Relaxed structures: amorphous Ge19Si7Se74

A learned potential made each cell by melting and quenching, and set its density. DFT then relaxed only the atoms.

A cell of the glass (Ge15Se59Si6), relaxed in r2SCAN-D3:
80
Lattice="13.8136 0 0 0 13.8136 0 0 0 13.8136" pbc="T T T"
Se 10.404 0.377 0.049
Ge 4.318 1.331 0.083
Se 6.027 13.455 0.093
Se 6.494 9.844 0.186
Se 0.546 10.092 0.173
Se 7.516 2.719 0.826
Se 10.688 4.673 0.785
Se 10.54 8.382 0.839
Se 5.284 3.374 0.888
Si 9.288 6.467 0.991
Se 2.562 0.689 1.632
Se 2.081 4.17 1.58
Se 3.78 10.939 1.843
Ge 2.642 6.423 1.991
Se 12.825 2.021 2.303
Ge 9.66 8.61 3.006
Ge 3.958 13.026 2.986
Se 4.712 6.876 3.074
Se 0.787 7.438 3.115
Se 13.703 12.13 3.095
Se 8.588 6.495 3.161
Se 8.263 10.515 3.257
Se 6.281 13.594 3.272
Ge 3.002 2.745 3.455
Ge 11.922 0.137 3.61
Ge 0.478 2.518 4.071
Se 1.916 9.175 4.173
Se 6.676 3.281 4.396
Se 11.216 4.648 4.845
Se 11.149 8.947 4.797
Si 0.744 12.675 5.059
Se 3.057 12.811 5.164
Se 13.511 4.441 5.303
Ge 4.135 6.681 5.342
Ge 9.367 10.403 5.34
Se 6.546 13.518 5.641
Se 13.474 0.782 5.722
Se 3.333 4.483 5.893
Si 7.28 1.851 6.056
Si 5.624 4.236 6.182
Se 2.64 8.279 6.225
Se 9.534 1.712 6.436
Se 6.217 6.422 6.449
Se 10.229 12.289 6.448
Se 10.058 4.007 6.759
Se 0.331 11.158 6.761
Se 7.844 9.581 6.996
Se 6.194 2.818 7.852
Ge 8.871 11.334 8.147
Ge 0.311 12.33 8.841
Se 2.219 13.753 8.927
Se 1.094 4.136 8.967
Se 7.305 12.73 9.218
Se 12.213 13.68 9.271
Se 3.699 6.931 9.542
Se 10.281 10.357 9.777
Se 7.24 6.465 9.872
Se 1.677 6.12 10.202
Se 0.487 10.41 10.228
Se 8.863 0.197 10.446
Se 10.696 5.066 10.6
Se 0.246 2.905 10.736
Se 5.288 5.534 10.733
Ge 10.702 12.489 10.674
Ge 1.769 1.052 10.976
Se 10.394 7.234 11.466
Se 3.847 1.978 11.666
Si 8.09 7.491 11.742
Se 3.778 11.161 11.76
Se 7.793 9.778 11.973
Ge 1.438 11.37 12.181
Se 7.936 2.975 12.324
Se 11.639 1.858 12.434
Ge 10.169 3.739 12.51
Se 0.649 13.568 12.604
Se 0.916 7.984 13.045
Se 11.19 12.167 13.006
Se 7.348 6.411 13.596
Se 3.09 7.419 13.661
Si 4.891 11.453 13.735

A cell of the glass (Ge15Se58Si5), relaxed in r2SCAN-D3:
78
Lattice="13.7046 0 0 0 13.7046 0 0 0 13.7046" pbc="T T T"
Se 1.615 3.29 0.007
Se 10.215 10.084 0.171
Se 8.201 6.327 0.908
Se 5.608 1.271 0.957
Se 4.736 8.192 1.01
Se 5.014 3.484 1.393
Ge 9.184 4.23 1.467
Se 1.218 6.424 1.602
Se 1.125 13.688 1.576
Se 11.461 4.774 1.842
Se 1.782 10.386 1.815
Se 5.263 10.353 1.876
Se 9.386 13.434 2.008
Se 7.559 9.719 2.138
Ge 2.679 8.192 2.166
Ge 7.493 1.086 2.452
Se 12.225 2.854 2.951
Ge 8.723 11.487 3.243
Se 8.152 3.199 3.342
Se 2.65 0.203 3.435
Se 10.886 10.519 3.591
Se 6.055 13.412 3.772
Ge 1.36 6.042 3.962
Se 6.774 7.042 4.336
Se 12.887 0.21 4.414
Se 1.935 3.818 4.535
Se 2.881 7.766 4.503
Ge 13.276 3.786 4.926
Si 1.254 13.145 5.049
Se 12.955 6.137 5.057
Se 7.52 12.209 5.144
Se 1.097 10.876 5.295
Se 9.836 1.208 5.618
Se 5.8 5.326 5.642
Se 10.735 9.795 5.821
Se 6.379 8.732 5.869
Si 11.91 0.831 6.388
Se 2.257 0.029 7.016
Se 6.569 2.125 7.045
Se 9.489 4.879 6.995
Se 12.834 2.788 7.133
Se 10.163 11.622 7.097
Ge 8.907 2.618 7.274
Ge 1.969 11.389 7.425
Ge 7.299 5.694 7.45
Se 7.788 8.029 7.624
Se 12.031 12.907 7.997
Se 3.974 10.358 8.132
Se 7.039 12.494 8.606
Si 7.064 1.021 8.998
Se 0.536 10.607 9.148
Ge 0.075 1.123 9.448
Se 6.273 4.83 9.422
Se 9.139 1.852 9.497
Se 2.959 7.229 9.598
Ge 2.55 9.551 9.857
Se 2.086 2.366 9.974
Se 10.76 10.572 10.509
Se 5.763 1.523 10.831
Se 7.46 6.314 10.858
Ge 6.65 12.091 10.923
Se 12.38 2.025 11.222
Se 0.063 5.552 11.206
Se 4.574 13.202 11.233
Se 7.125 9.821 11.439
Ge 0.616 3.29 11.567
Se 2.243 6.345 11.628
Se 3.253 10.303 12.003
Si 9.076 10.865 12.058
Se 8.353 13.023 12.266
Si 11.96 10.362 12.42
Se 13.424 8.618 12.53
Ge 7.354 5.017 12.835
Se 13.392 12.125 12.797
Se 5.03 4.535 13.021
Se 8.758 3.108 13.116
Ge 1.201 10.336 13.212
Se 2.297 1.04 13.611

A cell of the glass (Ge15Se59Si6), relaxed in r2SCAN-D3:
80
Lattice="13.8136 0 0 0 13.8136 0 0 0 13.8136" pbc="T T T"
Se 11.446 2.53 0.089
Se 0.424 0.267 0.32
Se 3.576 6.733 0.35
Se 8.281 0.825 0.446
Se 2.755 10.886 0.426
Se 12.485 7.218 0.601
Ge 13.71 2.411 1.117
Ge 5.41 7.948 1.283
Ge 11.104 12.146 1.276
Se 13.149 10.972 1.472
Si 10.006 1.584 1.717
Se 9.104 10.935 1.717
Se 5.39 12.525 1.812
Se 7.225 6.559 1.927
Ge 7.719 12.871 1.98
Se 11.153 7.911 2.361
Se 11.184 0.076 2.901
Se 9.344 3.367 2.987
Se 2.747 5.404 3.152
Se 4.408 8.9 3.225
Se 1.007 8.328 3.301
Ge 12.762 9.519 3.281
Se 0.238 2.273 3.459
Se 4.671 4.154 3.556
Se 7.556 0.149 4.078
Ge 7.03 6.976 4.248
Se 12.739 3.895 4.54
Se 6.344 9.246 4.488
Se 2.557 11.921 4.75
Se 10.659 2.883 4.892
Se 9.286 6.748 4.98
Se 5.647 5.319 5.306
Se 1.798 5.366 5.34
Se 12.471 10.765 5.321
Si 0.905 7.468 5.423
Se 8.342 12.224 5.463
Se 2.906 1.452 5.77
Se 12.565 6.96 6.02
Ge 0.906 10.878 6.125
Si 2.833 13.169 6.661
Se 7.464 1.89 6.919
Se 1.842 8.836 6.96
Ge 8.937 6.943 7.312
Ge 8.759 13.708 7.26
Se 11.07 0.365 7.58
Se 3.736 2.677 7.6
Se 8.793 9.282 7.632
Se 1.026 12.441 7.904
Se 4.755 12.799 7.873
Ge 5.531 1.223 8.136
Se 6.951 5.964 8.129
Ge 12.341 7.269 8.361
Se 10.49 5.861 8.698
Se 12.209 9.482 9.233
Se 8.394 12.559 9.229
Se 10.489 0.052 9.884
Se 0.092 6.4 9.904
Se 8.374 9.231 9.94
Ge 7.107 7.241 10.119
Se 6.196 1.789 10.322
Se 4.85 7.669 10.628
Se 12.881 1.373 10.691
Se 3.112 4.601 10.902
Si 13.367 8.411 10.908
Se 2.344 0.867 10.996
Se 1.706 9.049 11.219
Ge 4.624 0.659 11.691
Se 5.507 12.258 11.779
Se 8.175 6.317 12.011
Ge 4.595 5.915 12.172
Se 1.743 11.208 12.151
Ge 2.615 2.806 12.366
Se 6.59 4.663 12.536
Se 11.71 8.443 12.482
Si 12.484 0.622 12.691
Se 11.103 12.638 12.737
Se 0.948 4.018 13.554
Se 6.384 9.493 13.576
Se 4.444 2.025 13.668
Si 4.978 11.291 13.764

A cell of the glass (Ge15Se58Si5), relaxed in r2SCAN-D3:
78
Lattice="13.7046 0 0 0 13.7046 0 0 0 13.7046" pbc="T T T"
Se 3.945 5.495 0.142
Se 6.071 2.475 0.172
Se 5.817 8.995 0.24
Se 2.472 10.8 0.207
Se 7.774 13.168 0.246
Se 9.921 0.036 1.121
Si 4.984 7.174 1.325
Se 9.676 2.316 1.404
Si 4.167 9.972 1.496
Se 6.306 0.574 1.624
Se 1.172 4.191 1.577
Ge 5.246 4.155 1.599
Se 12.696 3.255 1.927
Se 0.942 13.617 2.137
Se 6.587 5.951 2.401
Se 13.063 11.874 2.432
Se 3.39 8.171 2.63
Se 10.676 9.392 2.87
Se 4.847 11.645 2.915
Si 13.422 1.532 3.232
Se 4.22 2.979 3.411
Si 2.129 3.899 3.63
Se 12.232 6.116 4.132
Se 11.581 0.721 4.313
Se 7.14 8.652 4.332
Si 11.869 8.368 4.512
Se 8.472 3.892 4.587
Se 0.336 9.06 4.7
Ge 9.185 9.819 4.68
Se 12.609 12.311 4.675
Ge 5.661 10.432 4.805
Se 8.719 12.144 4.833
Se 0.989 2.431 4.912
Se 2.541 5.707 5.001
Ge 0.453 6.759 5.362
Se 9.42 5.669 5.741
Se 8.097 2.167 6.112
Se 3.92 9.5 6.11
Se 2.794 11.575 6.219
Se 6.813 11.987 6.184
Se 5.742 5.336 6.33
Se 10.559 8.823 6.356
Ge 6.196 3.157 7.204
Se 7.65 6.145 7.345
Se 4.362 1.622 7.482
Se 0.01 7.193 7.663
Se 13.174 10.954 7.924
Se 1.48 3.436 8.2
Se 12.274 0.8 8.297
Ge 1.773 11.314 8.365
Ge 0.017 5.179 8.873
Se 11.487 4.351 8.983
Se 9.768 11.644 8.97
Ge 12.017 12.429 9.388
Se 6.767 3.481 9.48
Se 2.49 9.404 9.566
Ge 5.047 1.897 9.732
Se 2.161 13.213 9.73
Se 4.641 10.226 9.984
Ge 11.904 2.295 10.088
Se 10.239 7.412 10.092
Ge 1.616 3.36 10.557
Se 6.04 13.627 10.582
Ge 4.063 12.343 10.867
Se 1.067 5.649 10.964
Se 8.933 11.186 11.096
Se 9.989 1.563 11.266
Se 3.571 2.496 11.517
Ge 10.27 9.289 11.558
Se 12.589 9.889 11.622
Se 13.651 2.048 11.654
Se 12.535 12.216 11.707
Ge 9.829 6.315 12.174
Se 8.076 4.764 12.485
Se 11.625 4.916 12.847
Ge 9.902 3.29 12.904
Se 3.782 12.633 13.213
Se 9.467 8.219 13.515

A cell of the glass (Ge15Se59Si6), relaxed in r2SCAN-D3:
80
Lattice="13.8136 0 0 0 13.8136 0 0 0 13.8136" pbc="T T T"
Se 1.637 11.613 0.033
Se 2.44 5.24 0.342
Se 9.797 2.772 0.387
Se 13.135 4.315 0.456
Se 7.219 11.967 0.453
Ge 6.181 4.818 0.69
Se 4.429 6.412 0.751
Ge 12.138 6.446 0.927
Se 12.639 0.059 1.075
Se 9.108 10.69 1.068
Se 12.114 9.961 1.333
Si 9.003 4.691 1.421
Ge 13.662 11.801 1.58
Se 8.997 1.047 1.754
Se 13.551 8.12 1.872
Si 2.844 11.656 1.962
Se 4.313 9.907 2.086
Se 4.352 13.387 2.107
Si 5.804 11.641 2.202
Se 10.392 6.137 2.511
Ge 11.072 0.623 2.828
Se 7.224 4.244 2.776
Ge 9.25 11.217 3.397
Se 1.184 11.685 3.539
Se 11.58 2.775 3.758
Se 7.044 11.686 4.139
Se 10.881 12.673 4.379
Se 1.941 7.812 4.529
Se 6.066 8.522 4.579
Se 10.097 9.326 4.597
Se 3.764 2.359 4.878
Se 1.615 3.146 5.056
Se 12.456 6.224 5.099
Se 5.302 6.387 5.305
Ge 8.215 8.347 5.574
Se 13.761 8.023 5.745
Si 12.185 2.502 5.944
Se 8.816 6.113 6.051
Se 0.355 1.422 6.231
Se 8.665 1.954 6.176
Ge 3.318 7.238 6.362
Se 5.063 3.477 6.519
Se 6.995 0.192 6.734
Se 5.09 11.929 6.772
Se 12.157 4.613 6.863
Se 10.702 1.463 7.354
Se 1.067 11.941 7.454
Se 2.138 5.846 7.881
Se 3.735 9.013 7.867
Se 7.797 9.115 7.922
Ge 5.501 1.597 7.971
Se 11.116 11.38 7.957
Ge 3.339 12.469 8.127
Ge 7.887 6.597 8.158
Se 3.281 0.98 8.495
Se 5.773 5.798 8.739
Se 11.146 7.413 8.847
Ge 10.051 9.505 8.91
Si 2.359 7.738 9.171
Se 0.31 8.697 9.62
Ge 0.991 10.961 9.589
Se 6.815 2.03 9.939
Se 9.333 6.375 10.001
Se 3.196 11.362 10.306
Ge 11.196 12.011 10.287
Se 3.472 3.505 10.636
Se 0.448 4.906 10.571
Se 10.994 3.593 10.758
Se 12.21 1.56 11
Se 6.536 5.634 11.011
Se 9.728 10.309 11.109
Se 13.384 12.12 11.14
Si 5.659 3.495 11.227
Se 3.397 7.483 11.2
Se 10.3 0.156 11.263
Ge 2.482 5.374 11.749
Ge 12.462 4.945 12.07
Se 11.541 7.09 12.541
Se 5.854 2.764 13.388
Se 8.039 6.005 13.61

A cell of the glass (Ge15Se58Si5), relaxed in r2SCAN-D3:
78
Lattice="13.7046 0 0 0 13.7046 0 0 0 13.7046" pbc="T T T"
Ge 7.783 0.128 0.046
Se 7.249 4.962 0.184
Se 3.643 6.587 0.444
Se 2.679 10.339 0.472
Se 9.835 13.177 1.086
Se 10.03 7.328 1.208
Se 6.69 1.597 1.574
Ge 4.602 0.544 1.777
Se 1 13.336 1.85
Si 2.456 11.645 2.33
Se 4.277 7.436 2.573
Se 13.154 10.046 2.871
Se 3.526 2.282 2.976
Se 0.248 3.051 3.05
Se 4.524 12.261 3.066
Ge 9.862 0.451 3.248
Se 9.991 2.828 3.241
Si 1.56 1.217 3.407
Se 1.61 10.141 3.831
Se 3.309 5.803 3.962
Se 11.971 13.504 4.085
Se 8.529 6.725 4.289
Se 12.147 5.623 4.43
Ge 12.011 3.245 4.45
Se 11.886 11.163 4.469
Se 8.04 13.43 4.619
Se 1.552 6.741 5.185
Se 1.417 0.168 5.442
Se 6.833 6.166 5.82
Ge 10.343 6.435 5.752
Se 4.409 9.199 5.833
Se 7.925 1.731 5.895
Se 7.742 10.128 6.046
Se 11.38 8.491 6.439
Se 12.198 2.234 6.578
Se 3.007 1.308 6.716
Se 4.624 13.264 6.747
Ge 3.087 7.512 6.843
Ge 6.407 8.324 6.787
Ge 9.706 9.972 7.316
Se 10.714 12.144 7.286
Se 4.349 5.57 7.439
Ge 6.447 0.846 7.538
Se 9.692 5.101 7.6
Ge 11.806 4.085 8.016
Se 0.034 5.456 8.085
Se 5.793 2.786 8.752
Se 13.322 9.987 8.97
Se 7.312 12.897 8.993
Se 2.64 8.215 9.081
Se 6.535 8.244 9.168
Si 11.414 11.245 9.258
Ge 4.601 6.898 9.402
Se 9.62 9.872 9.695
Se 2.13 1.998 9.774
Se 8.922 0.458 10.098
Se 11.663 2.962 10.094
Se 13.407 6.376 10.227
Se 4.386 1.628 10.28
Se 2.269 11.839 10.635
Se 12.069 12.765 10.822
Ge 0.069 11.082 11.002
Se 4.67 5.355 11.184
Ge 13.253 4.269 11.319
Se 9.939 6.576 11.476
Se 5.595 11.392 11.696
Se 7.791 1.552 11.839
Se 1.494 3.055 11.855
Ge 3.499 11.927 12.654
Se 6.834 8.222 12.778
Se 12.705 10.146 12.899
Si 5.615 6.32 13.049
Ge 11.542 6.663 13.211
Se 13.531 7.971 13.238
Se 3.645 0.483 13.317
Si 8.534 6.763 13.271
Se 7.003 11.597 13.541
Se 12.525 4.542 13.578
